Relaxed structures: Fm-3m Au(110) on I23 Bi12GeO20(110)

6 cells of Au(110) on 1 of Bi12GeO20(110), with [1-14] along [1-1-1]; the film is strained by +0.4% and +0.4% in the plane and −0.5% along its normal. The learned potential PET-MAD placed the film on the substrate, for up to three pairs of terminations. DFT then relaxed up to 6 Å on each side of the interface, with the rest of the substrate held and the rest of the film rigid, and the same atoms of each slab alone.

The interface (Au48Bi36Ge3O60), relaxed in r2SCAN+rVV10:
147
Lattice="8.7578 0 0 -2.9193 8.257 0 0 0 46.08" pbc="T T F"
Bi 3.986 3.894 6.748
O 4.579 6.088 7.051
O -1.004 3.807 7.445
O 2.211 4.739 7.353
O 2.108 8.01 7.585
Bi 2.961 0.207 7.943
Bi 6.62 5.677 7.888
O 3.488 2.208 8.098
O 5.245 4.147 8.532
Bi 2.96 6.446 8.575
O 0.713 0.889 8.707
Bi 0.623 3.514 8.69
Bi 6.081 2.1 9.05
O 0.503 5.673 9.217
O 3.364 0.032 10.045
O 6.378 6.574 9.973
Ge 0.044 0.052 10.074
O 7.042 0.07 10.109
O 7.624 3.202 10.142
O 5.091 2.379 10.919
Bi 0.081 6.318 11.14
Bi 2.974 1.863 11.225
Bi 4.885 4.929 11.461
O 0.633 0.744 11.584
O 2.174 6.314 11.746
O 0.747 4.045 11.972
Bi -0.931 2.827 12.27
Bi 3.039 8.068 12.485
O 6.607 4.652 12.627
O 3.513 0.578 12.801
O 3.687 3.736 12.854
O 4.696 6.641 12.892
Bi -2.164 7.536 13.629
Bi 1.988 4.601 13.706
O 1.776 2.512 14.444
O 8.131 0.593 14.482
O 2.293 7.633 14.535
O -0.735 3.651 14.708
Bi 3.675 1.426 14.851
Bi 5.895 4.193 15.066
O 6.432 6.185 15.389
O 2.293 0.031 15.562
O 3.51 4.964 15.796
Bi 0.119 2.151 15.884
Bi 3.675 7.552 16.099
Bi 0.119 6.295 16.21
O 6.432 1.494 16.389
O 3.51 2.458 17.243
O 1.147 4.128 17.243
Ge 2.919 4.128 17.243
O 6.348 4.128 17.243
O 1.776 7.361 17.243
O -0.735 6.563 18.097
Bi 5.895 2.211 18.276
Bi 5.895 5.982 18.388
Bi 1.988 0.829 18.603
O 3.51 4.964 18.69
O -0.735 2.172 18.924
O 3.687 8.126 19.098
Bi 1.988 6.955 19.421
Bi 0.119 3.94 19.636
O 3.687 0.524 19.778
O 1.776 2.512 20.043
O 6.432 4.706 19.952
O -2.151 7.864 20.005
Bi 3.675 3.408 20.78
Bi 7.827 0.472 20.857
O 2.293 4.722 21.633
O 4.696 6.641 21.594
O -0.627 3.505 21.686
O 2.184 7.78 21.859
Bi 6.594 5.554 22.002
Bi 2.976 0.064 22.217
O 3.588 2.046 22.517
O 5.238 4.161 22.775
O 0.535 0.867 22.886
Bi 3.019 6.257 23.029
Bi 6.007 2.166 23.318
Bi 0.745 3.488 23.283
O 0.527 5.651 23.542
O 3.293 0.027 24.344
Ge 0.065 0.102 24.397
O -2.26 6.7 24.395
O 7.04 0.037 24.451
O -1.129 3.232 24.483
O 5.227 2.042 25.251
Bi -0.017 6.479 25.449
Bi 3.043 1.835 25.675
O 2.187 6.532 25.746
O 0.644 1.011 25.773
Bi 5.295 4.998 25.787
O 0.986 4.085 26.17
Bi 5.978 0.082 26.498
Bi -0.637 2.858 26.629
O 3.876 3.695 26.897
O 3.712 0.367 27.025
O 6.847 4.624 27.091
O 4.431 6.474 27.13
Bi 2.453 5.077 27.506
Au 3.005 0.234 29.212
Au 6.919 1.536 29.284
Au 6.002 4.288 29.299
Au 4.927 7.023 29.285
Au 1.988 2.845 29.408
Au 0.894 5.821 29.61
Au 0.545 0.824 30.598
Au 4.503 2.273 30.569
Au 3.495 4.958 30.637
Au 2.538 7.804 30.635
Au -0.387 3.59 30.659
Au -1.478 6.428 30.657
Au 3.028 0.203 32.045
Au 5.942 4.309 32.103
Au 4.923 7.063 32.106
Au 6.919 1.567 32.151
Au 2.056 2.938 32.202
Au 1.091 5.691 32.29
Au 0.611 0.864 33.551
Au 4.491 2.243 33.552
Au -0.403 3.615 33.575
Au 3.561 5 33.581
Au -1.368 6.4 33.566
Au 2.545 7.782 33.573
Au 3.036 0.189 35.037
Au 6.928 1.565 35.037
Au 2.062 2.941 35.037
Au 5.955 4.318 35.037
Au 1.089 5.694 35.037
Au 4.982 7.07 35.037
Au 0.6 0.879 36.439
Au 4.492 2.255 36.439
Au -0.373 3.631 36.439
Au 3.519 5.007 36.439
Au -1.346 6.383 36.439
Au 2.546 7.76 36.439
Au 3.03 0.189 38.022
Au 6.923 1.565 38.022
Au 2.057 2.942 38.022
Au 5.95 4.318 38.022
Au 1.084 5.694 38.022
Au 4.976 7.07 38.022
Au 0.597 0.879 39.265
Au 4.489 2.255 39.265
Au -0.376 3.631 39.265
Au 3.516 5.007 39.265
Au -1.349 6.383 39.265
Au 2.543 7.76 39.265

The strained slab of Fm-3m Au(110) alone (Au48), relaxed in r2SCAN+rVV10:
48
Lattice="8.7578 0 0 -2.9193 8.257 0 0 0 23.04" pbc="T T F"
Au 3.035 0.214 6.565
Au 6.927 1.591 6.562
Au 2.061 2.966 6.564
Au 5.954 4.344 6.562
Au 1.088 5.721 6.564
Au 4.981 7.096 6.562
Au 0.602 0.902 7.798
Au 4.495 2.279 7.797
Au -0.371 3.655 7.797
Au 3.521 5.031 7.796
Au -1.344 6.407 7.799
Au 2.549 7.784 7.798
Au 3.037 0.213 9.376
Au 6.929 1.589 9.374
Au 2.064 2.965 9.375
Au 5.955 4.341 9.374
Au 1.091 5.717 9.375
Au 4.983 7.094 9.374
Au 0.604 0.9 10.757
Au 4.497 2.277 10.757
Au -0.369 3.653 10.757
Au 3.524 5.029 10.756
Au -1.342 6.405 10.757
Au 2.551 7.781 10.757
Au 3.038 0.212 12.264
Au 6.93 1.588 12.264
Au 2.064 2.964 12.264
Au 5.957 4.34 12.264
Au 1.091 5.716 12.264
Au 4.984 7.093 12.264
Au 0.602 0.901 13.666
Au 4.494 2.278 13.666
Au -0.371 3.654 13.666
Au 3.521 5.03 13.666
Au -1.344 6.406 13.666
Au 2.548 7.782 13.666
Au 3.032 0.212 15.249
Au 6.925 1.588 15.249
Au 2.059 2.964 15.249
Au 5.952 4.34 15.249
Au 1.086 5.717 15.249
Au 4.978 7.093 15.249
Au 0.599 0.901 16.492
Au 4.491 2.277 16.492
Au -0.374 3.654 16.492
Au 3.518 5.03 16.492
Au -1.347 6.406 16.492
Au 2.545 7.782 16.492
